Relaxed point defects in Li2TaNbO6 (R3)

Each is one defect in a periodic cell, named by the atoms that it adds and removes. Nearby atoms may have rearranged, and its site needn't be the most stable one. Unless it was free, the lattice is the bulk crystal's, which may come from another functional.

One interstitial S atom (Li16Nb8O48STa8), loosely relaxed in HSE06:
81
Lattice="-5.1363 -8.8963 0 -10.2726 0 0 -5.1363 -2.9654 -9.2268" pbc="T T T"
Li -15.363 -11.854 -9.214
Li -7.682 -7.388 -9.209
Li -5.175 -2.991 -9.155
Ta -12.813 -10.379 -8.552
Ta -10.257 -5.866 -8.597
Ta -17.981 -10.383 -8.521
Ta -15.401 -5.95 -8.509
O -16.345 -10.569 -7.569
O -11.197 -10.593 -7.589
O -13.495 -8.861 -7.615
O -8.369 -8.887 -7.581
O -16.396 -7.282 -7.603
O -11.284 -7.245 -7.647
O -8.639 -6.223 -7.615
O -13.754 -6.113 -7.591
O -10.935 -4.412 -7.628
O -5.779 -4.414 -7.592
O -13.823 -2.797 -7.564
O -8.694 -2.797 -7.59
Li -7.719 -4.499 -7.092
Li -15.383 -8.887 -6.958
Li -10.294 -8.887 -6.954
Li -12.809 -4.439 -6.969
Nb -12.813 -7.449 -6.264
Nb -10.236 -2.996 -6.265
Nb -7.713 -7.427 -6.225
Nb -5.17 -2.978 -6.193
O -11.898 -3.336 -5.443
O -9.665 -10.318 -5.298
O -16.977 -8.791 -5.283
O -11.819 -8.738 -5.302
O -14.489 -7.659 -5.329
O -9.342 -7.638 -5.269
O -7.059 -5.899 -5.329
O -9.285 -4.363 -5.315
O -14.421 -4.286 -5.254
O -6.798 -3.187 -5.258
O -14.768 -10.385 -5.24
O -12.191 -5.934 -5.248
Li -17.993 -10.467 -5.144
Li -10.291 -5.994 -4.588
Li -15.403 -5.947 -4.635
Li -7.672 -1.481 -4.574
Ta -15.396 -8.93 -3.965
Ta -12.799 -4.517 -3.977
Ta -7.786 -4.515 -3.964
Ta -10.257 -8.89 -3.897
O -2.799 -2.536 -3.513
O -13.868 -5.951 -3.057
O -13.728 -9.075 -3.004
O -10.933 -7.357 -2.997
O -5.846 -7.425 -3.005
O -8.769 -5.812 -3.002
O -6.159 -4.824 -3.042
O -11.217 -4.636 -2.97
O -8.271 -2.966 -2.968
O -6.187 -1.275 -3.018
O -8.683 -9.054 -2.873
O -11.069 -1.249 -2.807
Li -5.984 -3.058 -2.515
Li -12.799 -7.419 -2.405
Li -7.742 -7.407 -2.296
S -3.81 -3.354 -2.346
Li -10.228 -2.992 -2.277
Nb -5.129 -6.091 -1.706
Nb -2.495 -1.474 -1.652
Nb -10.288 -5.937 -1.577
Nb -7.755 -1.38 -1.591
O -4.491 -4.409 -0.789
O -12.157 -8.814 -0.66
O -6.778 -6.163 -0.681
O -11.952 -6.128 -0.668
O -9.612 -4.392 -0.679
O -11.76 -2.779 -0.656
O -6.673 -2.758 -0.728
O -7.061 -8.827 -0.641
O -14.423 -7.315 -0.648
O -9.289 -7.242 -0.646
O -9.331 -1.672 -0.629
O -4.101 -1.588 -0.423
Li -7.643 -4.439 -0.019

One interstitial S atom (Li16Nb8O48STa8, charge -1, atomic moments summing to 0.8 μB), relaxed in HSE06:
81
Lattice="-5.1363 -8.8963 0 -10.2726 0 0 -5.1363 -2.9654 -9.2268" pbc="T T T"
Li -5.126 -2.968 -9.192
O -15.554 -7.966 -9.098
Li -12.385 -7.547 -9.013
Ta -17.951 -10.372 -8.612
Ta -12.814 -10.393 -8.587
Ta -15.35 -5.966 -8.595
Ta -10.2 -5.878 -8.547
O -16.303 -10.546 -7.674
O -13.38 -8.848 -7.652
O -8.232 -8.788 -7.684
O -5.728 -4.349 -7.678
O -11.179 -10.572 -7.64
O -11.187 -7.227 -7.609
O -13.727 -6.128 -7.593
O -8.603 -6.075 -7.59
O -10.904 -4.375 -7.643
O -13.793 -2.768 -7.631
O -8.685 -2.804 -7.645
Li -15.376 -8.783 -7.291
O -16.371 -6.927 -7.253
Li -10.198 -8.885 -6.963
Li -12.823 -4.425 -7.021
Li -7.63 -4.449 -6.954
Nb -5.14 -2.994 -6.292
Nb -10.255 -2.92 -6.256
Nb -12.805 -7.401 -6.224
Nb -7.663 -7.405 -6.228
O -14.74 -10.306 -5.321
O -9.603 -10.333 -5.347
O -11.832 -8.759 -5.318
O -16.982 -8.742 -5.27
O -14.455 -7.619 -5.31
O -9.378 -7.635 -5.341
O -12.148 -5.88 -5.305
O -14.386 -4.305 -5.339
O -9.291 -4.235 -5.304
O -11.912 -3.161 -5.317
O -6.764 -3.207 -5.344
O -7.117 -5.841 -5.216
Li -15.429 -5.93 -4.687
Li -17.967 -10.374 -4.639
Li -10.225 -5.954 -4.63
Li -7.665 -1.515 -4.619
Ta -15.38 -8.87 -3.964
Ta -10.23 -8.925 -3.988
Ta -12.853 -4.44 -3.978
Ta -7.716 -4.469 -3.929
O -8.33 -2.794 -3.163
O -13.876 -5.774 -3.072
O -8.762 -5.843 -3.145
O -8.596 -9.117 -3.025
O -13.756 -9.045 -2.999
O -10.92 -7.422 -3.047
O -5.785 -7.363 -3.043
O -11.242 -4.683 -3.008
O -6.1 -4.625 -2.96
O -3.203 -2.933 -3.018
O -11.239 -1.329 -3.043
O -6.1 -1.324 -3.037
Li -10.303 -2.971 -2.698
Li -12.825 -7.394 -2.443
Li -7.713 -7.4 -2.412
Li -5.146 -2.947 -2.334
Nb -10.338 -6.033 -1.647
Nb -5.09 -5.941 -1.64
Nb -7.684 -1.454 -1.627
Nb -2.506 -1.478 -1.646
S -8.957 -4.219 -1.105
O -12.143 -6.299 -0.93
O -9.231 -7.319 -0.756
O -12.125 -8.868 -0.687
O -7.01 -8.868 -0.702
O -14.465 -7.294 -0.671
O -6.738 -6.206 -0.716
O -4.468 -4.413 -0.686
O -11.783 -2.811 -0.703
O -6.602 -2.743 -0.708
O -4.148 -1.693 -0.697
O -9.285 -1.555 -0.629
Li -12.762 -4.535 -0.137
Li -5.101 -0.016 -0.011

One interstitial S atom (Li16Nb8O48STa8, charge -2), relaxed in HSE06:
81
Lattice="-5.1363 -8.8963 0 -10.2726 0 0 -5.1363 -2.9654 -9.2268" pbc="T T T"
Li -5.135 -2.981 -9.17
O -15.724 -7.921 -9.127
Li -12.474 -7.543 -8.942
Ta -15.311 -6.022 -8.664
Ta -17.951 -10.39 -8.639
Ta -12.826 -10.401 -8.571
Ta -10.184 -5.902 -8.534
O -16.292 -10.596 -7.71
O -8.161 -8.784 -7.697
O -13.679 -6.172 -7.659
O -5.704 -4.389 -7.687
O -11.19 -10.585 -7.621
O -13.411 -8.855 -7.636
O -11.169 -7.247 -7.601
O -8.576 -6.058 -7.576
O -10.885 -4.4 -7.611
O -13.792 -2.772 -7.623
O -8.654 -2.814 -7.589
Li -15.445 -8.786 -7.396
O -16.301 -6.865 -7.184
Li -12.826 -4.431 -7.051
Li -10.132 -8.899 -6.95
Li -7.585 -4.465 -6.882
Nb -5.15 -3.03 -6.294
Nb -12.812 -7.402 -6.207
Nb -7.631 -7.353 -6.207
Nb -10.265 -2.918 -6.246
O -14.776 -10.263 -5.358
O -9.376 -7.677 -5.383
O -9.622 -10.359 -5.337
O -11.853 -8.771 -5.307
O -16.98 -8.714 -5.255
O -14.439 -7.572 -5.271
O -12.138 -5.881 -5.307
O -14.377 -4.336 -5.338
O -6.749 -3.271 -5.336
O -11.923 -3.149 -5.311
O -9.327 -4.2 -5.207
O -7.197 -5.817 -5.13
Li -7.673 -1.55 -4.817
Li -7.704 -10.347 -4.652
Li -5.231 -5.885 -4.67
Li -10.205 -6.003 -4.64
Ta -10.237 -8.927 -3.976
Ta -15.372 -8.848 -3.95
Ta -12.867 -4.442 -3.97
Ta -7.809 -4.432 -3.768
O -8.28 -2.575 -3.355
O -8.815 -5.976 -3.174
O -8.582 -9.115 -3.034
O -13.788 -8.996 -2.952
O -10.915 -7.422 -3.049
O -5.8 -7.341 -3.028
O -13.873 -5.765 -3.048
O -11.254 -4.67 -2.993
O -6.107 -4.611 -2.953
O -3.207 -2.93 -3.013
O -11.236 -1.314 -3.049
O -6.049 -1.304 -2.974
Li -10.335 -2.952 -2.724
Li -12.779 -7.437 -2.43
Li -7.723 -7.426 -2.435
Li -5.131 -2.935 -2.311
Nb -7.727 -1.54 -1.654
Nb -10.301 -5.982 -1.63
Nb -5.102 -5.933 -1.622
Nb -2.512 -1.463 -1.646
S -8.756 -4.194 -1.352
O -12.131 -6.376 -0.968
O -12.192 -8.92 -0.703
O -7.015 -8.843 -0.703
O -9.242 -7.303 -0.714
O -6.727 -6.183 -0.667
O -4.437 -4.404 -0.684
O -11.762 -2.78 -0.734
O -6.546 -2.717 -0.692
O -4.126 -1.676 -0.672
O -14.494 -7.28 -0.636
O -9.322 -1.549 -0.617
Li -12.663 -4.598 -0.143
Li -5.171 -0.031 -0.059

One interstitial F atom (FLi16Nb8O48Ta8, charge -1), loosely relaxed in r2SCAN:
81
Lattice="-5.1363 -8.8963 0 -10.2726 0 0 -5.1363 -2.9654 -9.2268" pbc="T T T"
Li -17.927 -7.41 -9.192
Li -10.237 -2.967 -9.18
Ta -12.838 -10.37 -8.589
Ta -15.406 -5.897 -8.557
Ta -17.948 -10.379 -8.549
Ta -10.299 -5.896 -8.52
O -11.163 -10.548 -7.674
O -13.474 -8.834 -7.672
O -16.426 -7.242 -7.653
O -8.697 -2.816 -7.651
O -16.322 -10.557 -7.582
O -8.355 -8.841 -7.647
O -13.802 -6.088 -7.581
O -8.635 -6.096 -7.611
O -10.976 -4.351 -7.62
O -5.812 -4.38 -7.631
O -13.827 -2.814 -7.637
O -11.319 -7.164 -7.467
Li -10.282 -8.828 -7.259
Li -15.378 -8.869 -6.973
Li -7.71 -4.407 -6.964
Li -12.846 -4.434 -6.839
Nb -12.851 -7.395 -6.198
Nb -7.71 -7.402 -6.225
Nb -10.289 -2.975 -6.193
Nb -5.133 -2.922 -6.24
O -14.609 -7.685 -5.411
O -14.75 -10.342 -5.288
O -9.624 -10.276 -5.324
O -17.035 -8.781 -5.309
O -9.384 -7.566 -5.308
O -7.001 -5.874 -5.301
O -9.234 -4.318 -5.3
O -14.402 -4.248 -5.306
O -11.913 -3.236 -5.259
O -6.8 -3.143 -5.316
O -11.905 -8.749 -5.247
O -12.254 -5.854 -5.248
Li -15.355 -5.95 -4.778
Li -12.848 -1.556 -4.652
Li -10.327 -5.874 -4.598
Li -7.722 -1.478 -4.575
Ta -15.433 -8.864 -3.95
Ta -10.271 -8.857 -3.955
Ta -7.673 -4.439 -3.937
Ta -12.932 -4.493 -3.797
O -14.011 -6.062 -3.359
O -3.277 -2.756 -3.215
O -13.788 -9.089 -3.018
O -8.656 -9.02 -2.977
O -5.872 -7.422 -2.983
O -10.951 -7.338 -3.025
O -8.649 -5.777 -3.011
O -11.173 -4.659 -3.044
O -6.008 -4.562 -2.981
O -8.355 -2.922 -3.016
O -11.272 -1.356 -3.042
O -6.139 -1.302 -3.014
Li -12.868 -7.451 -2.407
Li -10.271 -2.967 -2.364
Li -5.123 -2.844 -2.42
Li -7.692 -7.391 -2.286
F -13.4 -4.614 -1.766
Nb -5.06 -5.902 -1.681
Nb -2.553 -1.497 -1.68
Nb -10.243 -5.916 -1.629
Nb -7.707 -1.462 -1.612
O -14.318 -7.251 -0.755
O -6.799 -6.244 -0.79
O -7.067 -8.898 -0.688
O -12.146 -8.834 -0.692
O -9.263 -7.293 -0.713
O -9.584 -4.369 -0.704
O -11.808 -2.801 -0.724
O -4.246 -1.817 -0.743
O -9.384 -1.645 -0.7
O -11.823 -6.166 -0.619
O -6.767 -2.794 -0.642
O -4.866 -4.574 -0.329
Li -5.138 -8.86 -0.002
Li -7.66 -4.506 -0.039

One interstitial F atom (FLi16Nb8O48Ta8, charge +1), loosely relaxed in r2SCAN:
81
Lattice="-5.1363 -8.8963 0 -10.2726 0 0 -5.1363 -2.9654 -9.2268" pbc="T T T"
Li -15.379 -2.981 -9.226
Ta -17.947 -10.379 -8.594
Ta -12.794 -10.363 -8.593
Ta -15.363 -5.934 -8.58
Ta -10.195 -5.84 -8.64
O -10.851 -7.708 -8.248
O -11.143 -10.582 -7.691
O -16.29 -10.546 -7.673
O -13.392 -8.784 -7.658
O -8.301 -8.849 -7.675
O -16.361 -7.283 -7.674
O -8.56 -6.122 -7.725
O -5.771 -4.406 -7.67
O -10.892 -4.3 -7.716
O -13.803 -2.821 -7.679
O -8.646 -2.775 -7.654
O -13.74 -6.128 -7.622
Li -15.4 -8.911 -7.1
O -11.169 -6.809 -7.136
Li -10.133 -9.023 -6.976
Li -12.824 -4.464 -6.992
Li -7.665 -4.437 -7.006
Nb -7.67 -7.417 -6.273
Nb -10.271 -2.987 -6.305
Nb -5.121 -2.97 -6.279
Nb -12.94 -7.426 -6.152
O -14.693 -10.294 -5.37
O -9.613 -10.303 -5.372
O -9.33 -7.636 -5.352
O -7.026 -5.866 -5.362
O -9.264 -4.311 -5.363
O -6.789 -3.175 -5.36
O -16.97 -8.779 -5.335
O -11.876 -8.76 -5.302
O -14.599 -7.541 -5.275
O -12.231 -5.872 -5.253
O -14.385 -4.282 -5.335
O -11.911 -3.156 -5.342
Li -5.149 -5.847 -4.751
Li -7.734 -10.376 -4.66
Li -10.277 -5.959 -4.679
Li -7.649 -1.518 -4.64
Ta -15.377 -9.016 -4.034
Ta -10.255 -8.887 -3.98
Ta -12.82 -4.427 -3.952
Ta -7.707 -4.446 -3.989
O -8.608 -9.095 -3.052
O -10.909 -7.361 -3.06
O -8.689 -5.791 -3.074
O -6.037 -4.65 -3.067
O -8.346 -2.916 -3.063
O -3.23 -2.888 -3.058
O -6.113 -1.346 -3.061
O -13.76 -9.082 -3.037
O -5.838 -7.444 -3.036
O -13.834 -5.772 -3.037
O -11.173 -4.61 -3.026
O -11.239 -1.38 -3.047
Li -5.13 -2.962 -2.492
Li -12.792 -7.402 -2.37
Li -7.774 -7.436 -2.37
Li -10.227 -2.986 -2.335
Nb -5.199 -6.119 -1.835
Nb -10.248 -5.918 -1.663
Nb -7.665 -1.48 -1.658
Nb -2.522 -1.482 -1.662
F -4.298 -4.308 -0.925
O -11.919 -6.137 -0.753
O -6.807 -6.135 -0.816
O -12.157 -8.83 -0.748
O -7.017 -8.828 -0.738
O -9.242 -7.252 -0.718
O -14.396 -7.229 -0.728
O -9.577 -4.383 -0.733
O -11.818 -2.821 -0.724
O -6.647 -2.836 -0.726
O -9.33 -1.695 -0.732
O -4.206 -1.648 -0.725
Li -7.645 -4.486 -0.079
Li -10.245 -8.846 -0.035
Li -12.749 -4.468 -0.012

One interstitial F atom (FLi16Nb8O48Ta8, charge +3), loosely relaxed in r2SCAN:
81
Lattice="-5.1363 -8.8963 0 -10.2726 0 0 -5.1363 -2.9654 -9.2268" pbc="T T T"
Li -5.151 -3.017 -9.13
Ta -18.026 -10.413 -8.589
Ta -12.824 -10.328 -8.562
Ta -15.431 -5.952 -8.548
Ta -10.338 -5.931 -8.506
O -16.465 -7.262 -7.67
O -11.229 -10.594 -7.593
O -11.286 -7.319 -7.58
O -13.773 -6.163 -7.622
O -8.652 -6.114 -7.627
O -5.774 -4.413 -7.589
O -8.655 -2.887 -7.632
O -16.42 -10.649 -7.509
O -13.575 -8.901 -7.541
O -8.358 -8.933 -7.523
O -10.994 -4.445 -7.514
O -13.831 -2.817 -7.533
Li -15.549 -8.899 -7.052
Li -12.92 -4.494 -7.084
Li -10.259 -8.947 -6.921
Li -7.636 -4.501 -6.939
Nb -12.824 -7.485 -6.283
Nb -10.061 -2.959 -6.335
Nb -7.756 -7.333 -6.246
Nb -5.182 -2.989 -6.185
Li -18.074 -10.124 -5.886
O -16.912 -8.647 -5.381
O -14.758 -10.324 -5.317
O -9.666 -10.298 -5.337
O -9.367 -7.638 -5.264
O -12.173 -5.872 -5.274
O -7.057 -5.827 -5.309
O -9.301 -4.342 -5.262
O -6.831 -3.179 -5.262
O -11.883 -8.747 -5.249
O -14.502 -7.514 -5.239
O -14.377 -4.264 -5.186
O -11.816 -3.13 -4.995
Li -10.246 -5.989 -4.56
Li -5.222 -5.846 -4.627
Li -7.71 -1.51 -4.532
O -12.257 -1.983 -4.302
Ta -15.37 -8.753 -4.063
Ta -10.265 -8.945 -3.9
Ta -12.867 -4.727 -3.923
Ta -7.746 -4.483 -3.897
O -11.344 -1.563 -3.228
O -13.838 -9.148 -3.004
O -10.934 -7.411 -2.982
O -8.735 -5.821 -2.98
O -6.072 -4.722 -2.986
O -8.392 -2.959 -2.969
O -6.165 -1.368 -3.001
O -8.64 -9.171 -2.935
O -5.88 -7.475 -2.934
O -13.868 -5.954 -2.947
O -11.269 -4.694 -2.919
F -3.415 -3.204 -2.749
Li -7.76 -7.442 -2.401
Li -12.816 -7.543 -2.322
Li -10.281 -3.105 -2.29
Li -5.302 -3.034 -2.289
Nb -10.292 -5.981 -1.573
Nb -5.175 -5.962 -1.565
Nb -7.762 -1.512 -1.614
Nb -2.64 -1.446 -1.52
O -12.216 -8.852 -0.699
O -7.034 -8.88 -0.652
O -6.878 -6.137 -0.654
O -9.632 -4.418 -0.68
O -11.849 -2.817 -0.724
O -6.715 -2.827 -0.656
O -9.415 -1.69 -0.689
O -14.484 -7.323 -0.616
O -9.305 -7.331 -0.625
O -11.965 -6.162 -0.642
O -4.54 -4.45 -0.625
O -4.276 -1.69 -0.627
Li -10.343 -8.905 -0.085
Li -7.754 -4.407 -0.069
Li -2.574 -4.444 -0.008

One interstitial F atom (FLi16Nb8O48Ta8, atomic moments summing to 0.9 μB), loosely relaxed in r2SCAN:
81
Lattice="-5.1363 -8.8963 0 -10.2726 0 0 -5.1363 -2.9654 -9.2268" pbc="T T T"
Li -15.38 -11.833 -9.219
Li -17.857 -7.421 -9.152
Ta -17.944 -10.381 -8.552
Ta -12.834 -10.368 -8.584
Ta -15.401 -5.895 -8.559
Ta -10.3 -5.826 -8.498
O -11.161 -10.541 -7.674
O -13.468 -8.826 -7.669
O -16.312 -10.553 -7.593
O -8.335 -8.843 -7.647
O -16.41 -7.244 -7.647
O -13.788 -6.094 -7.598
O -8.626 -6.109 -7.649
O -5.811 -4.377 -7.641
O -10.983 -4.335 -7.61
O -13.827 -2.812 -7.648
O -8.699 -2.811 -7.649
O -11.292 -7.155 -7.483
Li -10.254 -8.841 -7.085
Li -15.385 -8.86 -6.996
Li -7.702 -4.422 -6.957
Li -12.87 -4.437 -6.866
Nb -5.138 -2.919 -6.254
Nb -12.856 -7.398 -6.209
Nb -7.7 -7.407 -6.225
Nb -10.273 -2.951 -6.193
O -14.593 -7.663 -5.389
O -14.736 -10.323 -5.284
O -9.622 -10.273 -5.337
O -17.022 -8.773 -5.297
O -11.888 -8.747 -5.27
O -9.382 -7.578 -5.33
O -7.012 -5.865 -5.312
O -12.224 -5.847 -5.289
O -14.402 -4.258 -5.333
O -9.24 -4.304 -5.307
O -11.913 -3.224 -5.272
O -6.795 -3.146 -5.318
Li -15.358 -5.924 -4.788
Li -10.303 -5.895 -4.61
Li -12.858 -1.535 -4.643
Li -7.7 -1.48 -4.57
Ta -15.412 -8.882 -3.959
Ta -10.272 -8.862 -3.955
Ta -12.918 -4.477 -3.863
Ta -7.67 -4.434 -3.939
O -13.944 -6.034 -3.335
O -3.257 -2.791 -3.199
O -13.78 -9.079 -3.015
O -8.649 -9.042 -2.986
O -5.864 -7.416 -2.983
O -10.934 -7.334 -3.036
O -8.674 -5.764 -3.03
O -11.233 -4.643 -2.998
O -6.003 -4.581 -2.986
O -8.347 -2.913 -3.02
O -11.262 -1.353 -3.032
O -6.14 -1.303 -3.023
Li -12.818 -7.461 -2.4
Li -10.254 -2.966 -2.352
Li -5.121 -2.854 -2.434
Li -7.736 -7.402 -2.322
Nb -5.054 -5.987 -1.752
Nb -2.535 -1.499 -1.681
Nb -10.248 -5.909 -1.63
F -3.421 -4.578 -1.58
Nb -7.702 -1.465 -1.609
O -14.321 -7.274 -0.771
O -6.796 -6.216 -0.788
O -4.251 -1.856 -0.76
O -7.075 -8.895 -0.687
O -12.132 -8.834 -0.7
O -9.246 -7.274 -0.72
O -9.59 -4.362 -0.714
O -11.815 -2.814 -0.721
O -9.381 -1.645 -0.706
O -11.85 -6.159 -0.649
O -6.747 -2.797 -0.645
O -5.023 -4.711 -0.2
Li -5.135 -8.874 -0.007
Li -7.671 -4.491 -0.045

One interstitial F atom (FLi16Nb8O48Ta8, charge +2, atomic moments summing to 0.9 μB), loosely relaxed in r2SCAN:
81
Lattice="-5.1363 -8.8963 0 -10.2726 0 0 -5.1363 -2.9654 -9.2268" pbc="T T T"
Li -15.366 -2.973 -9.213
Ta -10.142 -5.724 -8.732
Ta -17.958 -10.388 -8.587
Ta -12.783 -10.349 -8.583
Ta -15.375 -5.937 -8.569
O -10.673 -7.758 -8.212
O -16.295 -10.551 -7.675
O -11.138 -10.589 -7.677
O -8.327 -8.85 -7.67
O -16.374 -7.282 -7.663
O -8.592 -6.124 -7.732
O -5.779 -4.411 -7.66
O -10.877 -4.312 -7.712
O -13.808 -2.827 -7.673
O -8.651 -2.759 -7.656
O -13.382 -8.774 -7.643
O -13.726 -6.147 -7.626
O -11.2 -6.918 -7.298
Li -15.41 -8.921 -7.125
Li -12.815 -4.451 -6.998
Li -7.671 -4.436 -6.986
Li -10.104 -9.131 -6.853
Nb -7.681 -7.429 -6.259
Nb -10.262 -2.966 -6.288
Nb -5.13 -2.997 -6.271
Nb -12.992 -7.43 -6.118
O -14.698 -10.273 -5.366
O -9.628 -10.321 -5.355
O -9.376 -7.633 -5.377
O -7.051 -5.868 -5.368
O -9.264 -4.298 -5.358
O -11.913 -3.162 -5.36
O -6.794 -3.179 -5.354
O -16.99 -8.779 -5.313
O -11.883 -8.745 -5.303
O -12.193 -5.88 -5.317
O -14.38 -4.302 -5.334
O -14.633 -7.527 -5.243
Li -5.183 -5.822 -4.717
Li -2.618 -1.506 -4.682
Li -10.268 -5.945 -4.649
Li -7.647 -1.524 -4.639
Ta -15.382 -9.007 -4.014
Ta -10.259 -8.892 -3.966
Ta -7.716 -4.453 -3.983
Ta -12.813 -4.436 -3.967
O -8.601 -9.091 -3.064
O -13.824 -5.784 -3.051
O -8.693 -5.796 -3.071
O -6.028 -4.666 -3.094
O -3.198 -2.894 -3.069
O -6.115 -1.35 -3.052
O -13.768 -9.092 -3.02
O -10.917 -7.371 -3.041
O -5.851 -7.446 -3.008
O -11.163 -4.629 -3.05
O -8.339 -2.924 -3.044
O -11.221 -1.398 -3.037
Li -5.105 -2.995 -2.582
Li -12.795 -7.411 -2.355
Li -7.798 -7.429 -2.374
Li -10.21 -3.015 -2.331
Nb -5.184 -6.11 -1.835
Nb -10.268 -5.922 -1.666
Nb -2.469 -1.455 -1.688
Nb -7.666 -1.49 -1.646
F -4.283 -4.275 -0.975
O -4.204 -1.578 -0.756
O -12.157 -8.84 -0.736
O -7.005 -8.804 -0.748
O -14.389 -7.226 -0.731
O -9.211 -7.218 -0.719
O -11.923 -6.14 -0.743
O -6.759 -6.055 -0.748
O -9.614 -4.366 -0.742
O -6.649 -2.875 -0.691
O -11.831 -2.802 -0.705
O -9.319 -1.701 -0.714
Li -7.772 -4.452 -0.153
Li -10.24 -8.771 -0.036
Li -12.758 -4.467 -0.015

One interstitial F atom (FLi16Nb8O48Ta8, charge +3), loosely relaxed in HSE06:
81
Lattice="-5.1363 -8.8963 0 -10.2726 0 0 -5.1363 -2.9654 -9.2268" pbc="T T T"
Li -5.15 -3.018 -9.144
Ta -18.024 -10.416 -8.582
Ta -12.82 -10.323 -8.562
Ta -15.429 -5.95 -8.547
Ta -10.339 -5.926 -8.504
O -16.473 -7.243 -7.665
O -11.242 -10.607 -7.587
O -11.294 -7.301 -7.576
O -13.785 -6.173 -7.615
O -8.666 -6.133 -7.618
O -5.759 -4.417 -7.588
O -8.667 -2.869 -7.62
O -16.431 -10.66 -7.499
O -13.555 -8.898 -7.541
O -8.342 -8.938 -7.518
O -10.976 -4.447 -7.513
O -13.84 -2.804 -7.528
Li -15.551 -8.896 -7.069
Li -12.917 -4.489 -7.099
Li -7.633 -4.501 -6.953
Li -10.256 -8.946 -6.937
Nb -12.819 -7.487 -6.291
Nb -10.067 -2.954 -6.329
Nb -7.753 -7.336 -6.246
Nb -5.18 -2.992 -6.187
Li -18.085 -10.115 -5.888
O -16.907 -8.63 -5.376
O -14.767 -10.33 -5.319
O -9.693 -10.303 -5.334
O -9.347 -7.654 -5.26
O -12.195 -5.879 -5.27
O -7.076 -5.839 -5.305
O -9.295 -4.32 -5.263
O -6.81 -3.195 -5.258
O -11.88 -8.721 -5.25
O -14.485 -7.535 -5.242
O -14.378 -4.25 -5.187
O -11.803 -3.139 -4.971
Li -10.243 -5.987 -4.571
Li -5.225 -5.851 -4.636
Li -7.702 -1.51 -4.541
O -12.247 -1.98 -4.302
Ta -15.364 -8.758 -4.063
Ta -10.264 -8.943 -3.9
Ta -12.873 -4.722 -3.922
Ta -7.747 -4.484 -3.898
O -11.359 -1.573 -3.241
O -13.847 -9.162 -2.999
O -10.913 -7.416 -2.976
O -8.744 -5.803 -2.976
O -6.087 -4.736 -2.976
O -8.369 -2.962 -2.964
O -6.17 -1.348 -2.996
O -8.653 -9.183 -2.92
O -5.861 -7.485 -2.932
O -13.877 -5.938 -2.947
O -11.286 -4.713 -2.908
F -3.415 -3.196 -2.75
Li -7.757 -7.439 -2.417
Li -12.815 -7.54 -2.335
Li -10.278 -3.11 -2.306
Li -5.303 -3.031 -2.304
Nb -10.292 -5.98 -1.576
Nb -5.167 -5.962 -1.571
Nb -7.763 -1.509 -1.618
Nb -2.647 -1.445 -1.511
O -12.236 -8.862 -0.694
O -6.857 -6.151 -0.652
O -9.651 -4.428 -0.676
O -11.847 -2.796 -0.722
O -6.713 -2.807 -0.653
O -9.397 -1.709 -0.686
O -7.056 -8.888 -0.645
O -14.479 -7.302 -0.611
O -9.301 -7.309 -0.62
O -11.947 -6.18 -0.637
O -4.559 -4.458 -0.624
O -4.261 -1.7 -0.618
Li -10.344 -8.9 -0.095
Li -7.755 -4.405 -0.084
Li -12.842 -4.445 -0.019

One interstitial F atom (FLi16Nb8O48Ta8, charge +2, atomic moments summing to 0.9 μB), loosely relaxed in HSE06:
81
Lattice="-5.1363 -8.8963 0 -10.2726 0 0 -5.1363 -2.9654 -9.2268" pbc="T T T"
Li -15.365 -2.976 -9.22
Ta -10.13 -5.711 -8.739
Ta -17.959 -10.383 -8.588
Ta -12.785 -10.346 -8.58
Ta -15.376 -5.939 -8.571
O -10.691 -7.742 -8.164
O -16.306 -10.562 -7.668
O -11.154 -10.605 -7.667
O -8.301 -8.855 -7.662
O -16.384 -7.264 -7.659
O -8.606 -6.132 -7.721
O -5.757 -4.413 -7.656
O -10.856 -4.306 -7.717
O -13.817 -2.807 -7.667
O -8.659 -2.742 -7.654
O -13.371 -8.777 -7.638
O -13.742 -6.161 -7.617
O -11.219 -6.897 -7.316
Li -15.417 -8.917 -7.145
Li -12.818 -4.451 -7.012
Li -7.665 -4.435 -7.001
Li -10.095 -9.139 -6.874
Nb -7.683 -7.43 -6.262
Nb -10.261 -2.964 -6.287
Nb -5.131 -2.995 -6.271
Nb -12.992 -7.431 -6.118
O -14.715 -10.284 -5.358
O -9.36 -7.651 -5.375
O -7.069 -5.878 -5.36
O -9.258 -4.275 -5.355
O -11.894 -3.183 -5.358
O -6.778 -3.197 -5.351
O -9.644 -10.329 -5.349
O -16.986 -8.757 -5.309
O -11.88 -8.721 -5.3
O -12.222 -5.887 -5.306
O -14.38 -4.282 -5.328
O -14.62 -7.548 -5.243
Li -7.753 -10.404 -4.696
Li -10.272 -5.945 -4.66
Li -5.182 -5.824 -4.731
Li -7.64 -1.523 -4.649
Ta -15.374 -9.004 -4.016
Ta -10.257 -8.892 -3.968
Ta -7.715 -4.451 -3.983
Ta -12.819 -4.439 -3.962
O -8.61 -9.101 -3.059
O -13.835 -5.773 -3.05
O -8.702 -5.777 -3.064
O -6.042 -4.68 -3.081
O -3.186 -2.895 -3.067
O -13.78 -9.108 -3.014
O -10.895 -7.374 -3.036
O -5.831 -7.448 -3.001
O -11.18 -4.645 -3.038
O -8.319 -2.928 -3.04
O -11.229 -1.385 -3.037
O -6.123 -1.333 -3.049
Li -5.106 -2.992 -2.606
Li -12.791 -7.411 -2.371
Li -7.799 -7.426 -2.39
Li -10.207 -3.018 -2.35
Nb -5.186 -6.11 -1.828
Nb -10.268 -5.921 -1.665
Nb -2.451 -1.453 -1.699
Nb -7.665 -1.494 -1.646
F -4.298 -4.282 -0.963
O -4.191 -1.579 -0.756
O -12.177 -8.852 -0.733
O -7.024 -8.816 -0.743
O -14.384 -7.206 -0.727
O -9.208 -7.2 -0.715
O -11.904 -6.16 -0.739
O -6.748 -6.083 -0.747
O -9.634 -4.375 -0.738
O -6.641 -2.858 -0.688
O -11.828 -2.781 -0.704
O -9.303 -1.72 -0.712
Li -7.769 -4.458 -0.177
Li -10.241 -8.757 -0.046
Li -12.753 -4.469 -0.025
